Relaxed structures: F-43m CdTe(110) on Fd-3m Si(110)

2 cells of CdTe(110) on 3 of Si(110), with [001] along [1-1-2]; the film is strained by +1.9% and +1.9% in the plane and −1.6% along its normal. The learned potential PET-MAD placed the film on the substrate, for up to three pairs of terminations. DFT then relaxed up to 6 Å on each side of the interface, with the rest of the substrate held and the rest of the film rigid, and the same atoms of each slab alone.

The strained slab of F-43m CdTe(110) alone (20 Cd and 20 Te atoms), relaxed in r2SCAN+rVV10:
40
Lattice="3.8403 5.431 0 -7.6806 5.431 0 0 0 34.56" pbc="T T F"
Te 0.493 7.705 6.907
Te -3.346 10.42 6.906
Cd 1.674 5.299 7.679
Cd -2.166 8.014 7.683
Cd -2.47 3.523 9.268
Cd -6.309 6.238 9.267
Te 0.386 3.491 9.363
Te -3.454 6.205 9.365
Cd 1.39 4.915 11.603
Cd -2.45 7.63 11.603
Te 0.404 7.597 11.603
Te -3.436 10.312 11.603
Te 0.404 3.523 13.873
Cd -2.45 3.557 13.874
Te -3.436 6.239 13.873
Cd -6.29 6.273 13.874
Cd 1.39 4.915 16.144
Cd -2.45 7.63 16.144
Te 0.404 7.597 16.144
Te -3.436 10.312 16.144
Te 0.404 3.523 18.414
Cd -2.45 3.557 18.415
Te -3.436 6.239 18.414
Cd -6.29 6.273 18.415
Cd 1.39 4.915 20.685
Cd -2.45 7.63 20.685
Te 0.404 7.597 20.685
Te -3.436 10.312 20.685
Te 0.404 3.523 22.955
Cd -2.45 3.557 22.955
Te -3.436 6.239 22.955
Cd -6.29 6.273 22.955
Te 0.387 7.564 25.198
Te -3.453 10.279 25.198
Cd 1.371 4.879 25.292
Cd -2.47 7.595 25.292
Cd -2.167 3.942 26.881
Cd -6.007 6.658 26.881
Te 0.493 3.634 27.654
Te -3.347 6.349 27.654
